Relaxed crystal structures

Ti3RhC2 (P63/mmc), relaxed in r2SCAN:
{"group": "P6_3/mmc", "cell": {"a": 3.041, "c": 17.756}, "sites": [["Ti", "2a", 0, 0, 0], ["Ti", "4f", "1/3", "2/3", 0.1362], ["Rh", "2b", 0, 0, 0.25], ["C", "4f", "1/3", "2/3", 0.5728]]}

Ti4AlCO2 (P63/mmc), relaxed in r2SCAN:
{"group": "P6_3/mmc", "cell": {"a": 2.957, "c": 24.22}, "sites": [["Ti", "4e", 0, 0, 0.1599], ["Ti", "4f", "1/3", "2/3", 0.0487], ["Al", "2c", "1/3", "2/3", 0.25], ["C", "2a", 0, 0, 0], ["O", "4f", "1/3", "2/3", 0.6053]]}

Ti4AlC3 (P63/mmc), relaxed in PBEsol:
{"group": "P6_3/mmc", "cell": {"a": 3.054, "c": 23.391}, "sites": [["Ti", "4e", 0, 0, 0.1528], ["Ti", "4f", "1/3", "2/3", 0.0508], ["Al", "2c", "1/3", "2/3", 0.25], ["C", "2a", 0, 0, 0], ["C", "4f", "1/3", "2/3", 0.6077]]}

Ti3PtC (R-3c), relaxed in r2SCAN:
{"group": "R-3c", "cell": {"a": 5.87, "c": 14.238}, "sites": [["Ti", "18e", 0.433, 0, 0.25], ["Pt", "6a", 0, 0, 0.25], ["C", "6b", 0, 0, 0]]}

Ti3PtC (Cmcm), relaxed in r2SCAN:
{"group": "Cmcm", "cell": {"a": 3.063, "b": 11.066, "c": 8.33}, "sites": [["Ti", "4c", 0, 0.4502, 0.25], ["Ti", "8f", 0, 0.1246, 0.0544], ["Pt", "4c", 0, 0.7543, 0.25], ["C", "4b", 0, 0.5, 0]]}

Ti3PtC (Imma), relaxed in r2SCAN:
{"group": "Imma", "cell": {"a": 5.877, "b": 8.231, "c": 5.863}, "sites": [["Ti", "4e", 0, 0.25, 0.0803], ["Ti", "8g", 0.25, 0.5439, 0.25], ["Pt", "4e", 0, 0.25, 0.5085], ["C", "4a", 0, 0, 0]]}

Zr3PtC (Pnma), relaxed in r2SCAN:
{"group": "Pnma", "cell": {"a": 6.422, "b": 8.953, "c": 6.241}, "sites": [["Zr", "4c", 0.4769, 0.25, 0.0981], ["Zr", "8d", 0.2867, 0.0506, 0.7143], ["Pt", "4c", 0.0424, 0.25, 0.9792], ["C", "4b", 0, 0, 0.5]]}
